Relaxed point defects in RbDySe2 (R-3m)

Each is one defect in a periodic cell, named by the atoms that it adds and removes. Nearby atoms may have rearranged, and its site needn't be the most stable one. Unless it was free, the lattice is the bulk crystal's, which may come from another functional.

One Se vacancy (Dy12Rb12Se23, charge +2), relaxed in r2SCAN+rVV10:
47
Lattice="-8.3744 2.4175 -7.8942 -2.0936 -8.4612 -7.8942 -10.468 1.2087 7.8942" pbc="T T T"
Rb -10.464 -6.038 -15.778
Dy -10.458 -3.362 -12.014
Se -6.339 -6.076 -10.292
Se -12.502 -2.44 -10.291
Se -8.433 -2.448 -10.291
Rb -4.211 -4.859 -7.901
Rb -16.752 -4.81 -7.913
Rb -10.439 -1.179 -7.888
Rb -6.315 -1.214 -7.9
Rb -12.606 -4.803 -7.834
Rb -8.337 -4.812 -7.828
Se -12.668 -0.059 -5.569
Se -8.36 -7.259 -5.5
Se -14.681 -3.634 -5.486
Se -10.469 -3.606 -5.499
Se -6.263 -3.614 -5.48
Se -4.112 -7.293 -5.396
Se -18.906 -3.659 -5.414
Se -8.375 0.09 -5.397
Dy -10.711 1.071 -4.118
Dy -6.052 1.09 -4.119
Dy -10.446 -6.029 -3.955
Dy -14.601 -6.041 -3.925
Dy -6.274 -6.043 -3.944
Dy -12.602 -2.463 -3.926
Dy -16.761 -2.423 -3.926
Dy -8.372 -2.407 -3.945
Dy -4.189 -2.417 -3.902
Dy -14.716 1.201 -3.927
Se -12.55 -4.836 -2.378
Se -8.363 -4.826 -2.407
Se -14.676 -1.218 -2.382
Se -10.463 -1.159 -2.415
Se -2.083 -1.2 -2.39
Se -6.272 -1.142 -2.397
Se -16.746 2.431 -2.379
Se -12.518 2.401 -2.414
Rb -12.542 0.015 -0.067
Rb -10.451 -3.637 -0.018
Rb -6.32 -3.648 -0.035
Rb -4.15 0.016 0.006
Rb -8.371 -0.052 0.06
Se -12.56 -2.307 2.326
Se -14.562 1.16 2.327
Se -8.396 -2.432 2.409
Se -10.456 1.218 2.387
Dy -10.441 -1.16 3.969

One Se vacancy (Dy12Rb12Se23, charge +1, atomic moments summing to 0.4 μB), relaxed in r2SCAN+rVV10:
47
Lattice="-8.3744 2.4175 -7.8942 -2.0936 -8.4612 -7.8942 -10.468 1.2087 7.8942" pbc="T T T"
Rb -10.465 -6.039 -15.782
Dy -10.467 -3.523 -11.911
Se -6.311 -6.055 -10.292
Se -12.531 -2.425 -10.292
Se -8.401 -2.435 -10.291
Rb -16.752 -4.818 -7.903
Rb -12.545 -4.838 -7.897
Rb -8.394 -4.845 -7.894
Rb -4.2 -4.847 -7.9
Rb -10.451 -1.189 -7.891
Rb -6.3 -1.21 -7.9
Se -8.369 -7.253 -5.503
Se -4.155 -7.271 -5.455
Se -18.869 -3.639 -5.462
Se -14.657 -3.628 -5.505
Se -10.469 -3.616 -5.503
Se -6.28 -3.623 -5.504
Se -12.582 -0.009 -5.516
Se -8.377 0.041 -5.455
Dy -10.459 -6.035 -3.953
Dy -10.569 1.153 -4.018
Dy -6.194 1.162 -4.017
Dy -14.631 -6.039 -3.942
Dy -6.278 -6.041 -3.949
Dy -16.751 -2.416 -3.945
Dy -12.579 -2.438 -3.938
Dy -8.373 -2.413 -3.95
Dy -4.196 -2.419 -3.927
Dy -14.684 1.208 -3.938
Se -12.557 -4.832 -2.388
Se -8.368 -4.829 -2.402
Se -14.665 -1.212 -2.39
Se -10.463 -1.183 -2.399
Se -6.274 -1.174 -2.397
Se -2.09 -1.204 -2.4
Se -16.747 2.424 -2.388
Se -12.539 2.413 -2.399
Rb -10.458 -3.634 -0.009
Rb -6.29 -3.63 -0.011
Rb -12.566 0.001 -0.019
Rb -8.372 0.019 -0.003
Rb -4.165 0.011 0.003
Se -12.558 -2.4 2.375
Se -8.379 -2.415 2.389
Se -14.641 1.209 2.376
Se -10.465 1.213 2.385
Dy -10.453 -1.187 3.952

One Dy vacancy (Dy11Rb12Se24, charge -3), relaxed in r2SCAN+rVV10:
47
Lattice="-8.3744 2.4175 -7.8942 -2.0936 -8.4612 -7.8942 -10.468 1.2087 7.8942" pbc="T T T"
Dy -10.469 -3.624 -11.846
Se -10.468 -6.048 -10.279
Se -6.311 -6.044 -10.3
Se -8.384 -2.451 -10.3
Se -12.523 -2.423 -10.288
Rb -16.788 -4.824 -7.972
Rb -4.261 -4.829 -7.894
Rb -6.308 -1.283 -7.894
Rb -14.563 -1.16 -7.878
Rb -10.438 -1.143 -7.902
Rb -12.518 -4.856 -7.823
Rb -8.427 -4.87 -7.823
Se -8.233 -7.322 -5.565
Se -10.454 -3.477 -5.564
Se -4.153 -7.26 -5.495
Se -18.839 -3.63 -5.519
Se -14.675 -3.62 -5.544
Se -6.28 -3.631 -5.488
Se -12.551 0.001 -5.464
Se -8.361 0.026 -5.496
Dy -14.553 -6.036 -3.973
Dy -12.512 -2.507 -3.952
Dy -4.185 -2.422 -3.951
Dy -10.471 1.201 -3.954
Dy -6.276 1.199 -3.951
Dy -14.701 1.29 -3.952
Dy -6.38 -6.06 -3.929
Dy -8.433 -2.504 -3.929
Dy -16.744 -2.421 -3.948
Se -14.664 -1.218 -2.44
Se -10.464 -1.191 -2.359
Se -6.261 -1.181 -2.395
Se -2.091 -1.212 -2.414
Se -12.539 2.404 -2.358
Se -12.7 -4.773 -2.338
Se -8.223 -4.753 -2.31
Se -16.759 2.26 -2.339
Rb -12.506 -7.226 -0.081
Rb -10.473 -3.675 -0.078
Rb -12.652 -0.058 -0.025
Rb -4.109 -0.014 -0.008
Rb -8.366 0.04 0.07
Se -10.617 1.117 2.303
Se -12.578 -2.453 2.385
Se -8.376 -2.444 2.352
Se -14.69 1.206 2.387
Dy -10.406 -1.133 3.922

One Dy vacancy (Dy11Rb12Se24, charge -2, atomic moments summing to 0.6 μB), relaxed in r2SCAN+rVV10:
47
Lattice="-8.3744 2.4175 -7.8942 -2.0936 -8.4612 -7.8942 -10.468 1.2087 7.8942" pbc="T T T"
Dy -10.468 -3.627 -11.846
Se -10.459 -6.043 -10.278
Se -6.296 -6.047 -10.301
Se -12.522 -2.42 -10.283
Se -8.38 -2.444 -10.301
Rb -16.785 -4.826 -7.962
Rb -4.247 -4.836 -7.886
Rb -6.308 -1.272 -7.888
Rb -14.572 -1.167 -7.878
Rb -10.438 -1.154 -7.909
Rb -12.521 -4.853 -7.834
Rb -8.413 -4.863 -7.829
Se -8.253 -7.314 -5.532
Se -4.168 -7.259 -5.496
Se -18.848 -3.635 -5.519
Se -14.672 -3.62 -5.541
Se -6.28 -3.632 -5.488
Se -10.454 -3.494 -5.542
Se -12.543 0.015 -5.478
Se -8.366 0.018 -5.495
Dy -14.586 -6.048 -3.988
Dy -12.524 -2.474 -3.962
Dy -16.749 -2.425 -3.96
Dy -4.186 -2.421 -3.952
Dy -6.277 1.202 -3.951
Dy -6.346 -6.048 -3.914
Dy -8.413 -2.476 -3.925
Dy -10.466 1.206 -3.941
Dy -14.69 1.256 -3.94
Se -12.68 -4.782 -2.37
Se -14.672 -1.232 -2.424
Se -10.469 -1.19 -2.364
Se -6.262 -1.183 -2.39
Se -2.091 -1.212 -2.414
Se -16.759 2.277 -2.36
Se -12.542 2.403 -2.36
Se -8.242 -4.761 -2.327
Rb -12.519 -7.234 -0.074
Rb -10.472 -3.667 -0.067
Rb -12.642 -0.05 -0.023
Rb -4.123 -0.008 -0.016
Rb -8.367 0.032 0.059
Se -10.597 1.126 2.319
Se -12.577 -2.451 2.382
Se -8.371 -2.445 2.357
Se -14.692 1.204 2.381
Dy -10.426 -1.159 3.917

One interstitial Se atom (Dy12Rb12Se25, charge -2), loosely relaxed in r2SCAN+rVV10:
49
Lattice="-8.3744 2.4175 -7.8942 -2.0936 -8.4612 -7.8942 -10.468 1.2087 7.8942" pbc="T T T"
Dy -10.49 -3.708 -11.689
Se -6.281 -6.057 -10.261
Se -12.557 -2.364 -10.254
Se -8.382 -2.413 -10.26
Se -10.601 -6.122 -10.129
Rb -8.412 -4.858 -7.857
Rb -4.229 -4.891 -7.918
Rb -16.771 -4.806 -7.864
Rb -12.612 -4.763 -7.862
Rb -14.606 -1.18 -7.855
Rb -10.467 -1.215 -7.862
Rb -6.351 -1.217 -7.916
Rb -20.886 -4.807 -7.823
Se -4.202 -7.324 -5.461
Se -8.288 -7.227 -5.461
Se -14.678 -3.641 -5.498
Se -10.404 -3.564 -5.459
Se -6.261 -3.614 -5.534
Se -12.592 -0.018 -5.463
Se -8.445 0.022 -5.461
Se -18.879 -3.647 -5.409
Dy -4.049 -2.341 -4.111
Dy -14.625 -6.15 -4.042
Dy -12.56 -2.471 -3.965
Dy -14.7 1.238 -3.966
Dy -6.218 -5.994 -3.943
Dy -16.819 -2.458 -3.936
Dy -8.301 -2.388 -3.942
Dy -10.482 1.201 -3.931
Dy -10.349 -5.975 -3.791
Dy -6.363 1.23 -3.797
Se -14.727 -1.25 -2.467
Se -12.557 -4.828 -2.361
Se -10.429 -1.277 -2.418
Se -6.229 -1.232 -2.363
Se -16.74 2.417 -2.361
Se -12.601 2.487 -2.418
Se -8.237 -4.755 -2.319
Se -2.061 -1.19 -2.187
Rb -12.617 -0.026 -0.527
Rb -10.456 -3.657 0.031
Rb -8.331 -0.082 0.031
Rb -4.19 0.003 0.033
Se -12.622 -2.923 2.373
Se -8.399 -2.431 2.398
Se -12.491 0.04 2.38
Se -15.122 1.411 2.373
Se -9.951 1.503 2.374
Dy -10.546 -1.129 3.854

One interstitial Se atom (Dy12Rb12Se25, charge -1, atomic moments summing to 0.7 μB), loosely relaxed in r2SCAN+rVV10:
49
Lattice="-8.3744 2.4175 -7.8942 -2.0936 -8.4612 -7.8942 -10.468 1.2087 7.8942" pbc="T T T"
Rb -10.451 -6.034 -15.73
Dy -10.504 -3.691 -11.74
Se -6.303 -6.057 -10.273
Se -12.555 -2.365 -10.261
Se -8.397 -2.429 -10.273
Se -10.567 -6.102 -10.18
Rb -8.41 -4.856 -7.854
Rb -4.256 -4.882 -7.909
Rb -12.616 -4.775 -7.894
Rb -10.47 -1.237 -7.855
Rb -6.357 -1.246 -7.91
Rb -16.756 -4.849 -7.849
Rb -14.608 -1.182 -7.848
Se -4.209 -7.304 -5.47
Se -18.901 -3.66 -5.462
Se -14.677 -3.659 -5.499
Se -6.257 -3.614 -5.501
Se -12.589 -0.016 -5.478
Se -8.43 0.005 -5.471
Se -8.325 -7.219 -5.444
Se -10.415 -3.6 -5.444
Dy -14.632 -6.084 -3.956
Dy -16.84 -2.469 -3.973
Dy -12.564 -2.463 -3.975
Dy -4.055 -2.341 -4.046
Dy -14.697 1.228 -3.975
Dy -6.23 -6.002 -3.935
Dy -8.312 -2.397 -3.936
Dy -10.49 1.195 -3.938
Dy -6.355 1.21 -3.846
Dy -10.323 -5.96 -3.727
Se -14.774 -1.277 -2.512
Se -10.446 -1.262 -2.417
Se -6.232 -1.231 -2.368
Se -12.597 2.459 -2.416
Se -12.565 -4.814 -2.335
Se -8.245 -4.762 -2.284
Se -16.733 2.405 -2.336
Se -2.083 -1.202 -2.211
Rb -12.738 -0.107 -0.541
Rb -10.482 -3.628 0.045
Rb -8.347 -0.078 -0.001
Rb -4.212 0.012 0.041
Se -12.185 0.224 2.316
Se -12.662 -2.766 2.386
Se -8.414 -2.419 2.394
Se -15.011 1.295 2.385
Se -9.921 1.522 2.38
Dy -10.494 -1.166 3.934

One interstitial Rb atom (Dy12Rb13Se24, charge +1), relaxed in r2SCAN+rVV10:
49
Lattice="-8.3744 2.4175 -7.8942 -2.0936 -8.4612 -7.8942 -10.468 1.2087 7.8942" pbc="T T T"
Dy -10.481 -3.663 -11.811
Se -6.316 -6.054 -10.309
Se -12.567 -2.425 -10.261
Se -8.4 -2.443 -10.307
Se -10.499 -6.062 -10.24
Rb -4.205 -5.416 -7.983
Rb -6.79 -0.933 -7.982
Rb -20.91 -4.818 -7.867
Rb -16.754 -4.822 -7.88
Rb -12.536 -4.771 -7.865
Rb -8.369 -4.832 -7.896
Rb -14.678 -1.222 -7.865
Rb -10.529 -1.217 -7.868
Se -8.353 -7.23 -5.51
Se -18.879 -3.647 -5.499
Se -14.658 -3.645 -5.504
Se -10.438 -3.618 -5.51
Se -6.292 -3.633 -5.461
Se -12.568 -0.003 -5.499
Se -4.201 -7.315 -5.429
Se -8.436 0.019 -5.43
Dy -16.782 -2.436 -3.983
Dy -12.545 -2.428 -3.976
Dy -14.657 1.229 -3.977
Dy -14.637 -6.028 -3.939
Dy -10.408 -6.009 -3.936
Dy -6.292 -6.045 -3.924
Dy -8.38 -2.426 -3.924
Dy -10.506 1.186 -3.903
Dy -6.32 1.214 -3.918
Dy -4.171 -2.409 -3.791
Se -14.671 -1.218 -2.535
Se -12.519 -4.831 -2.409
Se -8.353 -4.822 -2.364
Se -10.455 -1.254 -2.388
Se -6.289 -1.211 -2.367
Se -16.724 2.453 -2.409
Se -12.595 2.45 -2.388
Se -2.058 -1.188 -2.342
Rb -12.02 0.313 -0.074
Rb -10.46 -3.638 0.015
Rb -8.307 -0.009 0.029
Rb -4.225 -0.047 0.026
Rb -14.625 -1.192 0.521
Se -12.531 -2.442 2.448
Se -8.393 -2.41 2.39
Se -14.66 1.247 2.448
Se -10.403 1.246 2.471
Dy -10.445 -1.202 3.955

One interstitial Dy atom (Dy13Rb12Se24, charge +3), relaxed in r2SCAN+rVV10:
49
Lattice="-8.3744 2.4175 -7.8942 -2.0936 -8.4612 -7.8942 -10.468 1.2087 7.8942" pbc="T T T"
Dy -10.513 -3.717 -11.852
Se -6.335 -6.154 -10.381
Se -8.496 -2.411 -10.379
Se -10.506 -6.066 -10.278
Se -12.567 -2.439 -10.306
Rb -4.239 -5.473 -8.08
Rb -6.858 -0.931 -8.079
Rb -20.891 -4.809 -7.868
Rb -16.725 -4.768 -7.911
Rb -8.39 -4.845 -7.945
Rb -12.55 -4.743 -7.857
Rb -10.583 -1.199 -7.851
Rb -14.693 -1.23 -7.845
Se -6.166 -3.559 -5.652
Se -8.335 -7.262 -5.509
Se -4.207 -7.327 -5.478
Se -18.85 -3.63 -5.5
Se -10.457 -3.589 -5.508
Se -8.45 0.02 -5.479
Se -14.662 -3.584 -5.406
Se -12.642 -0.046 -5.395
Dy -6.274 -6.08 -3.965
Dy -14.569 -6.013 -3.961
Dy -10.381 -5.994 -3.977
Dy -8.403 -2.393 -3.965
Dy -6.383 1.215 -3.958
Dy -16.828 -2.463 -3.905
Dy -12.515 -2.443 -3.893
Dy -10.517 1.181 -3.933
Dy -14.655 1.262 -3.893
Dy -4.153 -2.397 -3.638
Se -8.296 -4.79 -2.454
Se -12.492 -4.867 -2.418
Se -10.404 -1.252 -2.4
Se -6.303 -1.203 -2.412
Se -2.032 -1.175 -2.371
Se -16.743 2.494 -2.418
Se -12.567 2.494 -2.4
Se -14.668 -1.217 -1.977
Rb -11.998 0.326 -0.155
Rb -10.397 -3.638 -0.016
Rb -4.235 -0.105 0.042
Rb -8.288 -0.036 0.037
Dy -14.64 -1.2 0.858
Se -12.652 -2.36 2.258
Se -14.651 1.102 2.258
Se -10.394 1.25 2.424
Se -8.342 -2.445 2.489
Dy -10.398 -1.151 3.934

One interstitial Dy atom (Dy13Rb12Se24, charge +2, atomic moments summing to 0.8 μB), loosely relaxed in r2SCAN+rVV10:
49
Lattice="-8.3744 2.4175 -7.8942 -2.0936 -8.4612 -7.8942 -10.468 1.2087 7.8942" pbc="T T T"
Dy -10.515 -3.686 -11.857
Se -6.333 -6.145 -10.371
Se -8.479 -2.417 -10.363
Se -10.505 -6.052 -10.281
Se -12.57 -2.459 -10.29
Rb -4.235 -5.441 -8.071
Rb -6.825 -0.938 -8.074
Rb -20.888 -4.808 -7.874
Rb -16.73 -4.76 -7.915
Rb -12.549 -4.756 -7.857
Rb -8.398 -4.849 -7.938
Rb -14.679 -1.222 -7.856
Rb -10.583 -1.197 -7.863
Se -6.228 -3.569 -5.65
Se -8.333 -7.275 -5.505
Se -4.207 -7.326 -5.492
Se -18.848 -3.635 -5.491
Se -10.47 -3.587 -5.502
Se -8.449 0.021 -5.491
Se -14.658 -3.599 -5.419
Se -12.632 -0.043 -5.4
Dy -6.269 -6.058 -3.965
Dy -14.574 -6.029 -3.952
Dy -10.388 -6.001 -3.98
Dy -8.372 -2.399 -3.975
Dy -16.805 -2.453 -3.895
Dy -12.528 -2.436 -3.885
Dy -14.663 1.244 -3.886
Dy -10.512 1.185 -3.937
Dy -6.382 1.202 -3.948
Dy -4.141 -2.442 -3.717
Se -12.491 -4.863 -2.413
Se -8.314 -4.793 -2.446
Se -10.398 -1.245 -2.405
Se -6.293 -1.2 -2.404
Se -16.748 2.489 -2.423
Se -12.565 2.495 -2.403
Se -2.04 -1.165 -2.349
Se -14.666 -1.231 -1.986
Rb -12.03 0.305 -0.154
Rb -10.403 -3.631 -0.01
Rb -4.234 -0.112 0.026
Rb -8.293 -0.036 0.03
Dy -14.65 -1.178 0.924
Se -12.592 -2.363 2.266
Se -14.647 1.161 2.264
Se -10.399 1.247 2.412
Se -8.337 -2.446 2.484
Dy -10.446 -1.166 3.921

Se in place of one Rb atom (Dy12Rb11Se25, charge +1), relaxed in r2SCAN+rVV10:
48
Lattice="-8.3744 2.4175 -7.8942 -2.0936 -8.4612 -7.8942 -10.468 1.2087 7.8942" pbc="T T T"
Dy -10.455 -3.623 -11.819
Se -6.266 -6.067 -10.275
Se -12.539 -2.361 -10.266
Se -8.352 -2.404 -10.274
Se -10.474 -6.034 -10.233
Rb -16.893 -4.841 -7.876
Rb -12.577 -4.821 -7.875
Rb -8.393 -4.824 -7.888
Rb -14.647 -1.244 -7.908
Rb -6.359 -1.076 -7.879
Rb -4.187 -4.845 -7.839
Rb -10.391 -1.21 -7.826
Se -8.291 -7.292 -5.537
Se -4.161 -7.26 -5.455
Se -18.872 -3.635 -5.457
Se -14.654 -3.639 -5.475
Se -6.339 -3.628 -5.504
Se -12.541 -0.001 -5.503
Se -10.542 -3.666 -5.396
Se -8.401 -0.009 -5.429
Dy -10.329 -6.158 -4.023
Dy -14.736 -6.021 -4.019
Dy -4.358 -2.465 -4.006
Dy -12.61 -2.287 -3.988
Dy -6.246 -6.071 -3.908
Dy -16.78 -2.452 -3.921
Dy -8.431 -2.413 -3.885
Dy -14.621 1.194 -3.92
Dy -10.44 1.234 -3.908
Dy -6.333 1.222 -3.929
Se -8.376 -4.867 -2.387
Se -14.657 -1.224 -2.363
Se -6.28 -1.219 -2.36
Se -16.708 2.394 -2.447
Se -12.563 2.42 -2.355
Se -12.475 -5.066 -2.324
Se -10.538 -1.255 -2.342
Se -1.874 -1.195 -2.334
Se -13.447 -6.757 -0.927
Rb -12.583 0.018 0.035
Rb -8.386 -0.019 0.003
Rb -4.143 -0.007 0.017
Rb -10.497 -3.701 0.077
Se -8.302 -2.473 2.36
Se -14.677 1.192 2.43
Se -10.469 1.21 2.423
Se -12.574 -2.336 2.5
Dy -10.301 -1.268 3.872

Se in place of one Rb atom (Dy12Rb11Se25, charge +3), relaxed in r2SCAN+rVV10:
48
Lattice="-8.3744 2.4175 -7.8942 -2.0936 -8.4612 -7.8942 -10.468 1.2087 7.8942" pbc="T T T"
Dy -10.292 -3.59 -11.92
Se -12.56 -2.525 -10.45
Se -10.503 -6.008 -10.42
Se -6.292 -6.036 -10.261
Se -8.348 -2.431 -10.289
Rb -16.722 -4.892 -7.854
Rb -12.558 -4.878 -7.906
Rb -8.5 -4.846 -7.922
Rb -10.482 -1.377 -7.856
Rb -14.642 -1.266 -7.901
Se -3.693 -7.521 -6.278
Se -18.752 -3.641 -5.552
Se -8.339 -0.058 -5.56
Se -12.558 0.071 -5.593
Se -8.409 -7.215 -5.479
Se -6.422 -3.695 -5.54
Se -14.571 -3.676 -5.384
Se -10.59 -3.693 -5.342
Dy -4.437 -2.569 -4.062
Dy -10.376 1.161 -4.066
Dy -12.585 -2.163 -4.05
Dy -6.277 1.207 -3.977
Dy -10.462 -6.127 -3.902
Dy -14.72 -6.036 -3.911
Dy -16.716 -2.428 -3.934
Dy -8.463 -2.392 -3.931
Dy -14.631 1.241 -3.944
Dy -6.524 -5.953 -3.81
Se -12.447 2.462 -2.549
Se -6.301 -1.251 -2.414
Se -14.61 -1.16 -2.4
Se -10.508 -1.156 -2.418
Se -8.468 -4.806 -2.302
Se -16.697 2.409 -2.333
Se -12.585 -5.22 -1.89
Se -1.773 -1.045 -1.887
Se -12.874 -7.091 -0.366
Rb -14.723 -3.441 0.005
Rb -16.744 0.049 0.003
Rb -8.41 0.035 -0.013
Rb -4.378 0.044 -0.026
Rb -12.538 0.088 0.008
Rb -10.469 -3.532 0.112
Se -8.324 -2.399 2.405
Se -12.557 -2.282 2.521
Se -14.592 1.133 2.507
Se -10.502 1.214 2.521
Dy -10.322 -1.235 3.97

Se in place of one Rb atom (Dy12Rb11Se25, charge -1), loosely relaxed in r2SCAN+rVV10:
48
Lattice="-8.3744 2.4175 -7.8942 -2.0936 -8.4612 -7.8942 -10.468 1.2087 7.8942" pbc="T T T"
Dy -10.566 -3.642 -11.824
Se -6.32 -6.048 -10.336
Se -8.392 -2.455 -10.325
Se -12.587 -2.404 -10.255
Se -10.498 -6.068 -10.243
Rb -16.901 -4.848 -7.921
Rb -12.605 -4.838 -7.902
Rb -8.351 -4.837 -7.911
Rb -14.673 -1.248 -7.892
Rb -10.389 -1.088 -7.909
Rb -6.399 -1.054 -7.908
Se -10.476 -3.629 -5.552
Se -8.366 -7.275 -5.543
Se -14.706 -3.644 -5.537
Se -6.278 -3.64 -5.529
Se -12.575 -0.02 -5.526
Se -4.266 -7.284 -5.392
Se -18.928 -3.717 -5.4
Se -8.408 -0.012 -5.429
Dy -14.673 -6.075 -3.985
Dy -10.492 -6.076 -3.973
Dy -12.574 -2.453 -3.984
Dy -8.397 -2.445 -3.972
Dy -4.184 -2.434 -3.965
Dy -14.668 1.197 -3.97
Dy -6.32 -6.055 -3.933
Dy -16.702 -2.393 -3.928
Dy -6.337 1.089 -3.885
Dy -10.502 1.197 -3.931
Se -12.58 -4.872 -2.515
Se -2.091 -1.213 -2.453
Se -16.762 2.382 -2.514
Se -8.408 -4.843 -2.414
Se -6.284 -1.276 -2.352
Se -14.671 -1.245 -2.383
Se -10.515 -1.227 -2.413
Se -12.622 2.392 -2.364
Rb -14.499 -3.886 0.001
Rb -10.434 -3.509 -0.041
Rb -12.632 -0.035 0
Rb -8.384 -0.034 -0.006
Rb -4.032 -0.007 -0.011
Se -11.671 -6.378 0.382
Se -10.498 1.176 2.329
Se -12.586 -2.46 2.389
Se -8.378 -2.459 2.373
Se -14.714 1.184 2.387
Dy -10.486 -1.22 3.926

Se in place of one Rb atom (Dy12Rb11Se25, charge -3), relaxed in r2SCAN+rVV10:
48
Lattice="-8.3744 2.4175 -7.8942 -2.0936 -8.4612 -7.8942 -10.468 1.2087 7.8942" pbc="T T T"
Se -12.563 -4.851 -13.083
Dy -10.466 -3.631 -11.7
Se -6.184 -6.074 -10.253
Se -8.351 -2.323 -10.251
Se -12.538 -2.319 -10.201
Se -10.472 -6.047 -10.087
Rb -17.309 -4.831 -7.9
Rb -8.269 -4.776 -7.909
Rb -12.625 -4.732 -7.894
Rb -10.194 -0.721 -7.893
Se -8.25 -7.254 -5.604
Se -14.76 -3.594 -5.592
Se -10.404 -3.515 -5.608
Se -6.277 -3.625 -5.521
Se -12.513 0.028 -5.519
Se -18.872 -3.646 -5.211
Se -8.386 0.003 -5.193
Dy -14.654 -6.043 -4.09
Dy -10.451 -6.032 -4.12
Dy -12.578 -2.413 -4.014
Dy -4.178 -2.416 -3.998
Dy -14.657 1.189 -4.011
Dy -6.284 -6.027 -3.886
Dy -16.761 -2.426 -3.899
Dy -8.359 -2.43 -3.886
Dy -10.484 1.197 -3.776
Dy -6.283 1.21 -3.806
Se -12.55 -4.843 -2.707
Se -2.065 -1.194 -2.686
Se -8.426 -4.865 -2.377
Se -14.659 -1.215 -2.38
Se -10.533 -1.321 -2.295
Se -6.181 -1.241 -2.31
Se -12.689 2.415 -2.294
Se -12.565 -7.221 0
Rb -14.406 -4.057 -0.002
Rb -10.745 -4.114 -0.004
Rb -6.282 -3.627 -0.004
Rb -12.667 -0.066 0.012
Rb -8.313 -0.111 -0.002
Rb -3.628 -0.003 0.003
Rb -16.996 0.429 -0.002
Se -10.465 1.205 2.196
Se -8.397 -2.524 2.303
Se -12.587 -2.519 2.358
Se -14.752 1.235 2.359
Dy -10.469 -1.214 3.803
Se -8.377 0.012 5.186

Se in place of one Rb atom (Dy12Rb11Se25, charge -2, atomic moments summing to 0.6 μB), relaxed in r2SCAN+rVV10:
48
Lattice="-8.3744 2.4175 -7.8942 -2.0936 -8.4612 -7.8942 -10.468 1.2087 7.8942" pbc="T T T"
Se -12.56 -4.85 -13.137
Dy -10.47 -3.629 -11.714
Se -6.196 -6.076 -10.249
Se -12.552 -2.338 -10.208
Se -8.352 -2.337 -10.243
Se -10.479 -6.059 -10.134
Rb -17.204 -4.82 -7.888
Rb -12.623 -4.767 -7.898
Rb -8.293 -4.798 -7.906
Rb -10.262 -0.837 -7.893
Se -8.271 -7.264 -5.597
Se -14.741 -3.602 -5.572
Se -10.422 -3.53 -5.608
Se -6.271 -3.622 -5.524
Se -12.527 0.027 -5.522
Se -8.394 0.012 -5.254
Se -18.858 -3.631 -5.245
Dy -14.649 -6.043 -4.055
Dy -10.454 -6.036 -4.12
Dy -12.581 -2.408 -4.019
Dy -4.187 -2.42 -3.988
Dy -14.664 1.193 -4.008
Dy -6.278 -6.029 -3.897
Dy -16.749 -2.423 -3.885
Dy -8.359 -2.419 -3.906
Dy -10.491 1.197 -3.801
Dy -6.28 1.206 -3.833
Se -12.536 -4.828 -2.667
Se -2.072 -1.201 -2.617
Se -8.428 -4.862 -2.403
Se -14.658 -1.208 -2.373
Se -10.516 -1.309 -2.321
Se -6.206 -1.237 -2.324
Se -12.675 2.426 -2.313
Se -12.499 -7.2 -0.009
Rb -10.712 -4.064 -0.003
Rb -14.457 -3.951 -0.004
Rb -6.307 -3.636 -0.007
Rb -8.339 -0.106 -0.005
Rb -12.634 -0.05 0.005
Rb -3.726 -0.003 0.005
Rb -16.939 0.361 -0.004
Se -10.468 1.203 2.238
Se -8.399 -2.51 2.328
Se -12.579 -2.5 2.378
Se -14.724 1.229 2.373
Dy -10.464 -1.213 3.84
Se -8.368 0.023 5.24

Se in place of one Dy atom (Dy11Rb12Se25, charge -1), relaxed in r2SCAN+rVV10:
48
Lattice="-8.3744 2.4175 -7.8942 -2.0936 -8.4612 -7.8942 -10.468 1.2087 7.8942" pbc="T T T"
Dy -10.468 -3.63 -11.838
Se -10.478 -6.028 -10.255
Se -12.48 -2.373 -10.257
Se -8.373 -2.402 -10.293
Se -6.355 -6.017 -10.244
Rb -16.739 -4.771 -7.893
Rb -12.548 -4.791 -7.852
Rb -4.265 -4.798 -7.869
Rb -14.571 -1.171 -7.88
Rb -10.431 -1.137 -7.872
Rb -8.423 -4.782 -7.84
Rb -6.301 -1.243 -7.828
Se -8.126 -7.263 -5.573
Se -4.203 -7.226 -5.463
Se -18.85 -3.617 -5.496
Se -14.671 -3.608 -5.493
Se -6.265 -3.6 -5.468
Se -10.464 -3.509 -5.543
Se -12.554 0.01 -5.469
Se -8.375 0.037 -5.479
Dy -14.659 1.168 -3.997
Dy -12.5 -2.513 -3.932
Dy -8.431 -2.493 -3.924
Dy -16.753 -2.432 -3.942
Dy -4.177 -2.377 -3.94
Dy -10.474 1.222 -3.925
Dy -6.3 1.208 -3.942
Dy -14.661 -5.943 -3.841
Dy -6.268 -5.95 -3.809
Se -14.688 -1.182 -2.418
Se -10.47 -1.181 -2.357
Se -6.253 -1.169 -2.386
Se -2.039 -1.206 -2.421
Se -12.593 2.417 -2.374
Se -12.704 -4.776 -2.313
Se -8.243 -4.765 -2.315
Se -16.77 2.329 -2.291
Rb -10.478 -3.686 -0.084
Rb -12.65 -0.049 -0.064
Rb -12.578 -7.178 0.017
Rb -8.359 -0.009 0
Rb -4.081 -0.035 -0.043
Se -8.384 -2.479 2.347
Se -10.701 1.174 2.311
Se -12.571 -2.434 2.375
Se -14.65 1.239 2.4
Se -8.36 1.209 3.45
Dy -10.467 -1.253 3.871
